Relaxed surfaces of RuB2 (R-3m)

Miller indices refer to the conventional cell with roughly a = 2.9 Å, c = 32.8 Å. A slab's termination, or an adsorbate's site, needn't be the most stable one. Unless it was free, the lattice is the bulk crystal's, which may come from another functional.

A (10-11) slab (24 B and 12 Ru atoms), relaxed in r2SCAN:
36
Lattice="2.9091 0 0 -1.4545 10.9388 0 0 0 23.4039" pbc="T T F"
B 0 9.458 7.373
Ru 0 7.256 7.512
B 0 5.074 7.698
B 0 2.226 7.908
B 1.455 8.753 7.988
Ru 1.455 10.889 8.081
B 1.455 5.864 8.203
B 1.455 1.552 8.398
Ru 1.455 3.72 8.537
B 1.455 9.602 9.729
Ru 1.455 7.437 9.914
B 1.455 5.26 10.056
B 1.455 2.355 10.255
Ru 1.455 0.177 10.503
B 0 8.927 10.614
B 0 6.088 10.832
Ru 0 3.892 11.011
B 0 1.722 11.158
B 0 9.797 12.246
Ru 0 7.627 12.393
B 0 5.431 12.572
B 0 2.592 12.789
Ru 0 0.404 12.901
B 1.455 9.164 13.149
B 1.455 6.259 13.348
Ru 1.455 4.082 13.49
B 1.455 1.917 13.674
Ru 1.455 7.799 14.867
B 1.455 9.968 15.006
B 1.455 5.655 15.201
Ru 1.455 0.63 15.323
B 1.455 2.766 15.416
B 0 9.293 15.496
B 0 6.445 15.706
Ru 0 4.263 15.892
B 0 2.061 16.031

A (10-11) slab with H2O added as an adsorbate (72 B, 2 H, 1 O and 36 Ru atoms), relaxed in r2SCAN with the first 54 atoms held:
111
Lattice="8.7272 0 0 -1.4545 10.9388 0 0 0 23.4039" pbc="T T F"
B 0 9.458 6.123
B 2.909 9.458 6.123
B 5.818 9.458 6.123
Ru 0 7.256 6.262
Ru 2.909 7.256 6.262
Ru 5.818 7.256 6.262
B 0 5.074 6.448
B 2.909 5.074 6.448
B 5.818 5.074 6.448
B 0 2.226 6.658
B 2.909 2.226 6.658
B 5.818 2.226 6.658
B 1.455 8.753 6.738
B 4.364 8.753 6.738
B 7.273 8.753 6.738
Ru 1.455 10.889 6.831
Ru 4.364 10.889 6.831
Ru 7.273 10.889 6.831
B 1.455 5.864 6.953
B 4.364 5.864 6.953
B 7.273 5.864 6.953
B 1.455 1.552 7.148
B 4.364 1.552 7.148
B 7.273 1.552 7.148
Ru 1.455 3.72 7.287
Ru 4.364 3.72 7.287
Ru 7.273 3.72 7.287
B 1.455 9.602 8.479
B 4.364 9.602 8.479
B 7.273 9.602 8.479
Ru 1.455 7.437 8.664
Ru 4.364 7.437 8.664
Ru 7.273 7.437 8.664
B 1.455 5.26 8.806
B 4.364 5.26 8.806
B 7.273 5.26 8.806
B 1.455 2.355 9.005
B 4.364 2.355 9.005
B 7.273 2.355 9.005
Ru 1.455 0.177 9.253
Ru 4.364 0.177 9.253
Ru 7.273 0.177 9.253
B 0 8.927 9.364
B 2.909 8.927 9.364
B 5.818 8.927 9.364
B 0 6.088 9.582
B 2.909 6.088 9.582
B 5.818 6.088 9.582
Ru 0 3.892 9.761
Ru 2.909 3.892 9.761
Ru 5.818 3.892 9.761
B 0 1.722 9.908
B 2.909 1.722 9.908
B 5.818 1.722 9.908
B -0.001 9.801 10.988
B 2.921 9.797 11.009
B 5.807 9.796 11.009
Ru 0 7.63 11.144
Ru 2.91 7.629 11.14
Ru 5.819 7.628 11.138
B -0.002 5.435 11.321
B 2.911 5.437 11.323
B 5.818 5.44 11.323
B -0.004 2.587 11.535
B 2.914 2.59 11.536
B 5.816 2.599 11.544
Ru 5.817 0.426 11.628
Ru -0.012 0.397 11.663
Ru 2.92 0.394 11.667
B 4.365 9.127 11.869
B 1.452 9.154 11.899
B 7.276 9.16 11.901
B 1.456 6.257 12.099
B 4.363 6.278 12.105
B 7.272 6.258 12.096
Ru 1.453 4.082 12.236
Ru 4.367 4.088 12.239
Ru 7.27 4.077 12.237
B 1.454 1.919 12.412
B 4.374 1.918 12.439
B 7.262 1.911 12.437
Ru 1.448 7.805 13.635
Ru 4.363 7.832 13.616
Ru 7.282 7.804 13.624
B 7.296 9.948 13.649
B 1.432 9.955 13.623
B 1.45 5.651 13.931
B 7.273 5.659 13.928
B 4.366 5.684 13.952
Ru 4.321 0.613 14.092
Ru 7.319 0.617 14.099
Ru 1.452 0.67 14.074
B 1.455 2.807 14.129
B 4.369 2.762 14.178
B 7.264 2.764 14.17
B 2.882 9.325 14.29
B 5.844 9.314 14.295
B -0.001 6.452 14.465
B 2.896 6.455 14.453
B 5.831 6.461 14.453
B -0.001 9.305 14.461
B 4.364 9.971 14.543
Ru -0.008 4.26 14.644
Ru 2.915 4.265 14.634
Ru 5.817 4.278 14.613
B 5.817 2.048 14.748
B 0.007 2.056 14.787
B 2.899 2.059 14.789
O 0.049 9.317 16.077
H 0.742 8.685 16.339
H 0.326 10.215 16.351

A (10-11) slab (72 B and 36 Ru atoms), relaxed in r2SCAN with the first 54 atoms held:
108
Lattice="8.7272 0 0 -1.4545 10.9388 0 0 0 23.4039" pbc="T T F"
B 0 9.458 6.123
B 2.909 9.458 6.123
B 5.818 9.458 6.123
Ru 0 7.256 6.262
Ru 2.909 7.256 6.262
Ru 5.818 7.256 6.262
B 0 5.074 6.448
B 2.909 5.074 6.448
B 5.818 5.074 6.448
B 0 2.226 6.658
B 2.909 2.226 6.658
B 5.818 2.226 6.658
B 1.455 8.753 6.738
B 4.364 8.753 6.738
B 7.273 8.753 6.738
Ru 1.455 10.889 6.831
Ru 4.364 10.889 6.831
Ru 7.273 10.889 6.831
B 1.455 5.864 6.953
B 4.364 5.864 6.953
B 7.273 5.864 6.953
B 1.455 1.552 7.148
B 4.364 1.552 7.148
B 7.273 1.552 7.148
Ru 1.455 3.72 7.287
Ru 4.364 3.72 7.287
Ru 7.273 3.72 7.287
B 1.455 9.602 8.479
B 4.364 9.602 8.479
B 7.273 9.602 8.479
Ru 1.455 7.437 8.664
Ru 4.364 7.437 8.664
Ru 7.273 7.437 8.664
B 1.455 5.26 8.806
B 4.364 5.26 8.806
B 7.273 5.26 8.806
B 1.455 2.355 9.005
B 4.364 2.355 9.005
B 7.273 2.355 9.005
Ru 1.455 0.177 9.253
Ru 4.364 0.177 9.253
Ru 7.273 0.177 9.253
B 0 8.927 9.364
B 2.909 8.927 9.364
B 5.818 8.927 9.364
B 0 6.088 9.582
B 2.909 6.088 9.582
B 5.818 6.088 9.582
Ru 0 3.892 9.761
Ru 2.909 3.892 9.761
Ru 5.818 3.892 9.761
B 0 1.722 9.908
B 2.909 1.722 9.908
B 5.818 1.722 9.908
B 0 9.803 10.985
B 2.924 9.797 11.01
B 5.802 9.796 11.009
Ru 0 7.629 11.144
Ru 2.91 7.627 11.137
Ru 5.817 7.627 11.138
B -0.001 5.433 11.323
B 2.911 5.435 11.324
B 5.817 5.439 11.324
B -0.003 2.587 11.537
B 2.913 2.589 11.538
B 5.817 2.598 11.542
Ru 5.818 0.426 11.625
Ru -0.014 0.397 11.664
Ru 2.921 0.396 11.663
B 4.365 9.126 11.874
B 1.453 9.156 11.888
B 7.274 9.156 11.885
B 1.459 6.254 12.099
B 4.362 6.278 12.107
B 7.27 6.257 12.098
Ru 1.454 4.079 12.237
Ru 4.367 4.089 12.241
Ru 7.27 4.079 12.239
B 1.454 1.916 12.418
B 4.374 1.916 12.438
B 7.262 1.912 12.436
Ru 1.454 7.807 13.62
Ru 4.363 7.828 13.623
Ru 7.275 7.81 13.619
B 7.258 9.962 13.645
B 1.47 9.962 13.653
B 1.454 5.654 13.938
B 7.272 5.663 13.941
B 4.365 5.677 13.954
Ru 1.454 0.63 14.076
Ru 4.336 0.621 14.099
Ru 7.303 0.621 14.101
B 1.455 2.783 14.142
B 4.372 2.766 14.174
B 7.265 2.766 14.166
B 0 9.306 14.219
B 2.897 9.323 14.305
B 5.833 9.318 14.305
B 0.002 6.446 14.456
B 2.897 6.454 14.452
B 5.828 6.462 14.457
Ru -0.005 4.256 14.642
Ru 2.914 4.26 14.637
Ru 5.818 4.28 14.621
B 4.365 9.968 14.587
B 0.004 2.049 14.78
B 2.906 2.052 14.778
B 5.818 2.057 14.756

A (10-11) slab with NH3 added as an adsorbate (72 B, 3 H, 1 N and 36 Ru atoms), relaxed in r2SCAN with the first 54 atoms held:
112
Lattice="8.7272 0 0 -1.4545 10.9388 0 0 0 23.4039" pbc="T T F"
B 0 9.458 6.123
B 2.909 9.458 6.123
B 5.818 9.458 6.123
Ru 0 7.256 6.262
Ru 2.909 7.256 6.262
Ru 5.818 7.256 6.262
B 0 5.074 6.448
B 2.909 5.074 6.448
B 5.818 5.074 6.448
B 0 2.226 6.658
B 2.909 2.226 6.658
B 5.818 2.226 6.658
B 1.455 8.753 6.738
B 4.364 8.753 6.738
B 7.273 8.753 6.738
Ru 1.455 10.889 6.831
Ru 4.364 10.889 6.831
Ru 7.273 10.889 6.831
B 1.455 5.864 6.953
B 4.364 5.864 6.953
B 7.273 5.864 6.953
B 1.455 1.552 7.148
B 4.364 1.552 7.148
B 7.273 1.552 7.148
Ru 1.455 3.72 7.287
Ru 4.364 3.72 7.287
Ru 7.273 3.72 7.287
B 1.455 9.602 8.479
B 4.364 9.602 8.479
B 7.273 9.602 8.479
Ru 1.455 7.437 8.664
Ru 4.364 7.437 8.664
Ru 7.273 7.437 8.664
B 1.455 5.26 8.806
B 4.364 5.26 8.806
B 7.273 5.26 8.806
B 1.455 2.355 9.005
B 4.364 2.355 9.005
B 7.273 2.355 9.005
Ru 1.455 0.177 9.253
Ru 4.364 0.177 9.253
Ru 7.273 0.177 9.253
B 0 8.927 9.364
B 2.909 8.927 9.364
B 5.818 8.927 9.364
B 0 6.088 9.582
B 2.909 6.088 9.582
B 5.818 6.088 9.582
Ru 0 3.892 9.761
Ru 2.909 3.892 9.761
Ru 5.818 3.892 9.761
B 0 1.722 9.908
B 2.909 1.722 9.908
B 5.818 1.722 9.908
B -0.01 9.795 11.008
B 2.909 9.801 10.989
B 5.828 9.798 11.009
Ru 0 7.628 11.139
Ru 2.91 7.631 11.144
Ru 5.818 7.63 11.139
B -0.001 5.44 11.323
B 2.908 5.435 11.321
B 5.82 5.438 11.323
B -0.002 2.599 11.544
B 2.906 2.587 11.535
B 5.822 2.59 11.535
Ru 0 0.425 11.631
Ru 2.896 0.395 11.664
Ru 5.83 0.396 11.666
B 7.274 9.127 11.868
B 1.458 9.157 11.9
B 4.361 9.156 11.902
B 1.454 6.259 12.096
B 4.364 6.258 12.098
B 7.272 6.278 12.104
Ru 1.452 4.077 12.237
Ru 4.363 4.083 12.235
Ru 7.276 4.088 12.238
B 1.444 1.912 12.437
B 4.363 1.917 12.414
B 7.283 1.917 12.438
Ru 1.463 7.804 13.628
Ru 4.357 7.805 13.633
Ru 7.272 7.834 13.615
B 1.486 9.949 13.632
B 4.332 9.951 13.634
B 1.454 5.655 13.921
B 4.361 5.652 13.932
B 7.275 5.686 13.952
Ru 1.506 0.614 14.098
Ru 7.224 0.614 14.093
Ru 4.365 0.679 14.074
B 4.365 2.811 14.127
B 1.446 2.763 14.173
B 7.279 2.764 14.175
B 0.029 9.317 14.29
B 5.789 9.324 14.295
B 2.909 6.449 14.46
B 0.013 6.459 14.455
B 5.806 6.46 14.451
B 2.91 9.308 14.502
B 7.274 9.975 14.537
Ru -0.001 4.279 14.611
Ru 2.901 4.261 14.643
Ru 5.825 4.267 14.634
B -0.002 2.046 14.746
B 2.918 2.057 14.789
B 5.81 2.063 14.788
N 2.9 9.344 16.106
H 2.059 9.815 16.441
H 3.707 9.867 16.448
H 2.927 8.403 16.495
